Relaxed structures: P4/nmm BaHCl(001) on Fm-3m KCl(100)

5 cells of BaHCl(001) on 5 of KCl(100), with [1-20] along [01-3]; the film is strained by +1.0% and +1.0% in the plane and −1.2% along its normal. The learned potential PET-MAD placed the film on the substrate, for up to three pairs of terminations. DFT then relaxed up to 6 Å on each side of the interface, with the rest of the substrate held and the rest of the film rigid, and the same atoms of each slab alone.

The interface (30 Ba, 60 Cl, 30 H and 30 K atoms), relaxed in r2SCAN+rVV10:
150
Lattice="4.4126 8.8252 0 -8.8252 4.4126 0 0 0 51.2" pbc="T T F"
Cl -0.002 0.002 6.738
Cl -4.415 4.414 6.738
Cl -0.002 4.414 6.738
Cl -4.415 8.827 6.738
Cl -0.002 8.827 6.738
K -2.207 2.208 6.764
K -6.62 6.621 6.764
K -2.207 6.621 6.764
K 2.205 6.621 6.764
K -2.207 11.033 6.764
Cl -2.204 2.209 9.857
K -8.818 4.418 9.856
K -4.405 4.418 9.856
K 0.007 4.418 9.856
Cl -6.617 6.622 9.857
Cl -2.204 6.622 9.857
Cl 2.209 6.622 9.857
K -4.405 8.83 9.856
K 0.007 8.83 9.856
Cl -2.204 11.035 9.857
Cl 0 0 12.981
K -2.206 2.206 12.981
Cl -4.413 4.413 12.981
Cl 0 4.413 12.981
K -6.619 6.619 12.981
K -2.206 6.619 12.981
K 2.206 6.619 12.981
Cl -4.413 8.825 12.981
Cl 0 8.825 12.981
K -2.206 11.031 12.981
K 0 0 16.101
Cl -2.206 2.206 16.101
K -4.413 4.413 16.101
K 0 4.413 16.101
Cl -6.619 6.619 16.101
Cl -2.206 6.619 16.101
Cl 2.206 6.619 16.101
K -4.413 8.825 16.101
K 0 8.825 16.101
Cl -2.206 11.031 16.101
K -2.231 2.206 19.2
Cl -8.803 4.433 19.243
Cl -4.447 4.433 19.247
Cl 0.014 4.384 19.239
K -2.192 6.609 19.201
K 2.203 6.635 19.189
Cl -4.439 8.797 19.247
Cl -0.011 8.826 19.155
K -2.22 11.008 19.213
K -6.627 6.622 19.256
Cl 2.194 6.688 22.229
K -0.009 8.823 22.238
Cl -2.286 2.193 22.262
K -8.778 4.395 22.337
K -0.025 4.356 22.344
K -4.417 4.464 22.332
Cl -2.133 6.603 22.267
K -4.472 8.825 22.346
Cl -2.223 10.95 22.301
Cl -6.632 6.637 22.782
Cl -0.889 2.906 25.428
Cl -7.171 3.734 25.424
Cl -3.611 6.303 25.444
Cl -0.034 8.996 25.39
Cl 2.672 5.429 25.457
Ba -6.661 6.789 26.26
Ba -4.006 3.256 26.396
Ba -0.491 5.926 26.379
Ba 3.036 8.557 26.391
Ba -3.117 9.454 26.385
H 0.384 1.067 27.827
H -2.692 1.499 27.836
H 0.844 4.161 27.829
H -2.249 4.59 27.843
H -5.347 5.013 27.829
H 1.278 7.244 27.836
H -1.8 7.685 27.836
H -4.88 8.112 27.832
H -1.359 10.764 27.837
H -4.452 11.213 27.844
Ba -0.907 2.832 29.282
Ba -7.107 3.723 29.284
Ba 2.61 5.455 29.274
Ba -3.587 6.353 29.277
Ba -0.042 9.001 29.313
Cl -4.013 3.267 30.274
Cl -0.483 5.914 30.274
Cl -6.661 6.797 30.274
Cl 3.047 8.562 30.274
Cl -3.131 9.444 30.274
Cl -0.923 2.825 32.477
Cl -7.101 3.707 32.477
Cl 2.607 5.472 32.477
Cl -3.571 6.355 32.477
Cl -0.041 9.002 32.477
Ba -4.014 3.267 33.452
Ba -0.484 5.914 33.452
Ba -6.661 6.797 33.452
Ba 3.046 8.562 33.452
Ba -3.131 9.444 33.452
H 0.399 1.062 34.925
H -2.691 1.503 34.925
H 0.839 4.15 34.925
H -2.249 4.592 34.925
H -5.338 5.033 34.925
H 1.281 7.239 34.925
H -1.808 7.681 34.925
H -4.896 8.122 34.925
H -1.366 10.769 34.925
H -4.456 11.21 34.925
Ba -0.925 2.827 36.399
Ba -7.103 3.71 36.399
Ba 2.605 5.475 36.399
Ba -3.572 6.357 36.399
Ba -0.042 9.005 36.399
Cl -4.013 3.267 37.373
Cl -0.483 5.914 37.373
Cl -6.661 6.797 37.373
Cl 3.047 8.562 37.373
Cl -3.131 9.444 37.373
Cl -0.923 2.825 39.577
Cl -7.101 3.707 39.577
Cl 2.607 5.472 39.577
Cl -3.571 6.355 39.577
Cl -0.041 9.002 39.577
Ba -4.02 3.268 40.547
Ba -0.49 5.916 40.547
Ba -6.667 6.798 40.547
Ba 3.04 8.563 40.547
Ba -3.137 9.446 40.547
H 0.392 1.06 42.008
H -2.695 1.499 42.007
H 0.835 4.147 42.007
H -2.256 4.59 42.008
H -5.343 5.029 42.007
H 1.274 7.238 42.008
H -1.813 7.677 42.007
H -4.903 8.121 42.008
H -1.373 10.768 42.008
H -4.46 11.207 42.007
Ba -0.928 2.827 43.479
Ba -7.106 3.71 43.479
Ba 2.602 5.475 43.479
Ba -3.576 6.357 43.479
Ba -0.046 9.005 43.479
Cl -4.016 3.268 44.49
Cl -0.486 5.915 44.49
Cl -6.664 6.798 44.49
Cl 3.044 8.563 44.49
Cl -3.134 9.446 44.49

The strained slab of P4/nmm BaHCl(001) alone (30 Ba, 30 Cl and 30 H atoms), relaxed in r2SCAN+rVV10:
90
Lattice="4.4126 8.8252 0 -8.8252 4.4126 0 0 0 33.6" pbc="T T F"
Cl -0.924 2.825 7.234
Cl -7.1 3.708 7.239
Cl 2.61 5.476 7.238
Cl -3.572 6.356 7.237
Cl -0.04 8.998 7.239
Ba -4.013 3.273 8.246
Ba -0.48 5.921 8.242
Ba -6.661 6.799 8.246
Ba 3.047 8.567 8.247
Ba -3.131 9.449 8.246
H 0.398 1.058 9.719
H -2.693 1.504 9.718
H 0.839 4.149 9.714
H -2.249 4.59 9.712
H -5.341 5.03 9.72
H 1.282 7.237 9.722
H -1.811 7.675 9.718
H -4.895 8.118 9.718
H -1.37 10.765 9.719
H -4.456 11.206 9.72
Ba -0.924 2.828 11.178
Ba -7.104 3.708 11.179
Ba 2.609 5.473 11.179
Ba -3.572 6.356 11.177
Ba -0.042 9.006 11.178
Cl -4.014 3.264 12.149
Cl -0.484 5.912 12.149
Cl -6.661 6.794 12.149
Cl 3.046 8.559 12.149
Cl -3.131 9.442 12.149
Cl -0.924 2.822 14.353
Cl -7.102 3.705 14.353
Cl 2.606 5.47 14.353
Cl -3.572 6.352 14.353
Cl -0.042 9 14.353
Ba -4.015 3.264 15.327
Ba -0.485 5.912 15.327
Ba -6.662 6.794 15.327
Ba 3.045 8.559 15.327
Ba -3.132 9.442 15.327
H 0.398 1.059 16.801
H -2.691 1.5 16.801
H 0.839 4.148 16.801
H -2.249 4.589 16.801
H -5.339 5.03 16.801
H 1.281 7.237 16.801
H -1.809 7.678 16.801
H -4.897 8.119 16.801
H -1.367 10.767 16.801
H -4.456 11.208 16.801
Ba -0.926 2.825 18.275
Ba -7.103 3.707 18.275
Ba 2.604 5.472 18.275
Ba -3.573 6.354 18.275
Ba -0.043 9.002 18.275
Cl -4.014 3.264 19.248
Cl -0.484 5.912 19.248
Cl -6.661 6.794 19.248
Cl 3.046 8.559 19.248
Cl -3.131 9.442 19.248
Cl -0.924 2.822 21.452
Cl -7.102 3.705 21.452
Cl 2.606 5.47 21.452
Cl -3.572 6.352 21.452
Cl -0.042 9 21.452
Ba -4.02 3.265 22.423
Ba -0.49 5.913 22.423
Ba -6.668 6.796 22.423
Ba 3.04 8.561 22.423
Ba -3.138 9.443 22.423
H 0.391 1.058 23.883
H -2.696 1.497 23.883
H 0.834 4.144 23.883
H -2.257 4.588 23.883
H -5.344 5.027 23.883
H 1.273 7.235 23.883
H -1.814 7.674 23.883
H -4.904 8.118 23.883
H -1.374 10.765 23.883
H -4.461 11.204 23.883
Ba -0.929 2.825 25.354
Ba -7.106 3.707 25.354
Ba 2.601 5.472 25.354
Ba -3.576 6.355 25.354
Ba -0.046 9.002 25.354
Cl -4.017 3.265 26.366
Cl -0.487 5.913 26.366
Cl -6.665 6.795 26.366
Cl 3.043 8.56 26.366
Cl -3.134 9.443 26.366
